Relaxed structures: YB

In YB, one B atom in 14 was replaced by Cl or Ga. All runs used one cell of 28 atoms, in which the atoms and the lattice relaxed.

YB (R-3m), relaxed in HSE06:
{"group": "R-3m", "cell": {"a": 3.347, "c": 21.197}, "sites": [["B", "6c", 0, 0, 0.3325], ["Y", "6c", 0, 0, 0.0876]]}

YB (R-3m), relaxed in HISS:
{"group": "R-3m", "cell": {"a": 3.358, "c": 21.03}, "sites": [["B", "6c", 0, 0, 0.3321], ["Y", "6c", 0, 0, 0.0882]]}

Cl substituting for B in YB (R-3m), 1 in 14, relaxed in r2SCAN:
{"group": "R3", "cell": {"a": 9.312, "c": 20.587}, "sites": [["B", "3a", 0, 0, 0.619], ["B", "9b", 0.0322, 0.2036, 0.2841], ["B", "9b", 0.0697, 0.7092, 0.619], ["B", "9b", 0.0851, 0.2223, 0.6204], ["B", "9b", 0.1469, 0.6975, 0.9525], ["Cl", "3a", 0, 0, 0.9518], ["Y", "3a", 0, 0, 0.1901], ["Y", "3a", 0, 0, 0.3772], ["Y", "9b", 0.0389, 0.2407, 0.0361], ["Y", "9b", 0.0452, 0.2434, 0.8682], ["Y", "9b", 0.1592, 0.7363, 0.3779], ["Y", "9b", 0.1617, 0.7395, 0.1957]]}

Cl substituting for B in YB (R-3m), 1 in 14, relaxed in PBEsol (doubtful: this method may have relaxed the cell to another structure than the given one):
{"group": "R3", "cell": {"a": 8.907, "c": 20.981}, "sites": [["B", "3a", 0, 0, 0.3809], ["B", "9b", 0.0353, 0.8051, 0.7139], ["B", "9b", 0.0392, 0.6089, 0.7147], ["B", "9b", 0.1424, 0.4321, 0.3814], ["B", "9b", 0.1525, 0.4359, 0.0473], ["Cl", "3a", 0, 0, 0.0476], ["Y", "3a", 0, 0, 0.6267], ["Y", "3a", 0, 0, 0.8032], ["Y", "9b", 0.0526, 0.815, 0.2907], ["Y", "9b", 0.053, 0.8154, 0.4711], ["Y", "9b", 0.1394, 0.4247, 0.8001], ["Y", "9b", 0.14, 0.4257, 0.6281]]}

Cl substituting for B in YB (R-3m), 1 in 14, relaxed in HSE06:
{"group": "R3", "cell": {"a": 9.208, "c": 20.68}, "sites": [["B", "3a", 0, 0, 0.6188], ["B", "9b", 0.0352, 0.2123, 0.2838], ["B", "9b", 0.0744, 0.2243, 0.6204], ["B", "9b", 0.0786, 0.7143, 0.6182], ["B", "9b", 0.1437, 0.6984, 0.9531], ["Cl", "3a", 0, 0, 0.9529], ["Y", "3a", 0, 0, 0.1924], ["Y", "3a", 0, 0, 0.3753], ["Y", "9b", 0.0423, 0.2411, 0.0373], ["Y", "9b", 0.0453, 0.2421, 0.8681], ["Y", "9b", 0.1539, 0.7292, 0.3769], ["Y", "9b", 0.1556, 0.7312, 0.1956]]}

Cl substituting for B in YB (R-3m), 1 in 14, relaxed in HISS:
{"group": "R3", "cell": {"a": 9.21, "c": 20.659}, "sites": [["B", "3a", 0, 0, 0.3814], ["B", "9b", 0.0303, 0.6185, 0.7154], ["B", "9b", 0.031, 0.8095, 0.7132], ["B", "9b", 0.1556, 0.4536, 0.3833], ["B", "9b", 0.1832, 0.4426, 0.046], ["Cl", "3a", 0, 0, 0.0469], ["Y", "3a", 0, 0, 0.6251], ["Y", "3a", 0, 0, 0.8076], ["Y", "9b", 0.0614, 0.8198, 0.2897], ["Y", "9b", 0.0639, 0.822, 0.471], ["Y", "9b", 0.1352, 0.4256, 0.6292], ["Y", "9b", 0.1368, 0.4244, 0.7984]]}

Ga substituting for B in YB (R-3m), 1 in 14, relaxed in r2SCAN:
{"group": "R3", "cell": {"a": 9.009, "c": 21.294}, "sites": [["B", "3a", 0, 0, 0.3817], ["B", "9b", 0.0408, 0.8053, 0.7138], ["B", "9b", 0.0513, 0.7886, 0.0487], ["B", "9b", 0.142, 0.4308, 0.3818], ["B", "9b", 0.1504, 0.4322, 0.0469], ["Ga", "3a", 0, 0, 0.0455], ["Y", "3a", 0, 0, 0.6275], ["Y", "3a", 0, 0, 0.8024], ["Y", "9b", 0.0515, 0.8148, 0.4693], ["Y", "9b", 0.0517, 0.8138, 0.2928], ["Y", "9b", 0.1352, 0.4179, 0.6234], ["Y", "9b", 0.1376, 0.4216, 0.8042]]}

Ga substituting for B in YB (R-3m), 1 in 14, relaxed in PBEsol:
{"group": "R3", "cell": {"a": 8.862, "c": 21.23}, "sites": [["B", "3a", 0, 0, 0.0954], ["B", "9b", 0.0414, 0.8065, 0.4284], ["B", "9b", 0.0521, 0.7893, 0.7624], ["B", "9b", 0.1415, 0.4303, 0.0957], ["B", "9b", 0.1477, 0.432, 0.7616], ["Ga", "3a", 0, 0, 0.7607], ["Y", "3a", 0, 0, 0.3424], ["Y", "3a", 0, 0, 0.5157], ["Y", "9b", 0.0506, 0.8142, 0.1827], ["Y", "9b", 0.051, 0.8135, 0.0077], ["Y", "9b", 0.1356, 0.4177, 0.3385], ["Y", "9b", 0.1367, 0.42, 0.5181]]}

Ga substituting for B in YB (R-3m), 1 in 14, relaxed in HSE06:
{"group": "R3", "cell": {"a": 9.013, "c": 21.167}, "sites": [["B", "3a", 0, 0, 0.3821], ["B", "9b", 0.0409, 0.8055, 0.7135], ["B", "9b", 0.0513, 0.7884, 0.0493], ["B", "9b", 0.142, 0.4308, 0.3822], ["B", "9b", 0.1503, 0.4324, 0.0466], ["Ga", "3a", 0, 0, 0.0448], ["Y", "3a", 0, 0, 0.6278], ["Y", "3a", 0, 0, 0.8026], ["Y", "9b", 0.0511, 0.8146, 0.4692], ["Y", "9b", 0.0514, 0.8132, 0.2931], ["Y", "9b", 0.1344, 0.4172, 0.6231], ["Y", "9b", 0.1378, 0.4221, 0.804]]}

Ga substituting for B in YB (R-3m), 1 in 14, relaxed in HISS:
{"group": "R3", "cell": {"a": 9.027, "c": 21.087}, "sites": [["B", "3a", 0, 0, 0.0968], ["B", "9b", 0.0409, 0.8052, 0.4274], ["B", "9b", 0.0512, 0.7888, 0.7639], ["B", "9b", 0.1421, 0.4305, 0.0968], ["B", "9b", 0.1507, 0.4326, 0.7605], ["Ga", "3a", 0, 0, 0.7589], ["Y", "3a", 0, 0, 0.342], ["Y", "3a", 0, 0, 0.5171], ["Y", "9b", 0.0511, 0.8127, 0.0072], ["Y", "9b", 0.0511, 0.8143, 0.1837], ["Y", "9b", 0.1346, 0.4179, 0.3372], ["Y", "9b", 0.1381, 0.4227, 0.5184]]}
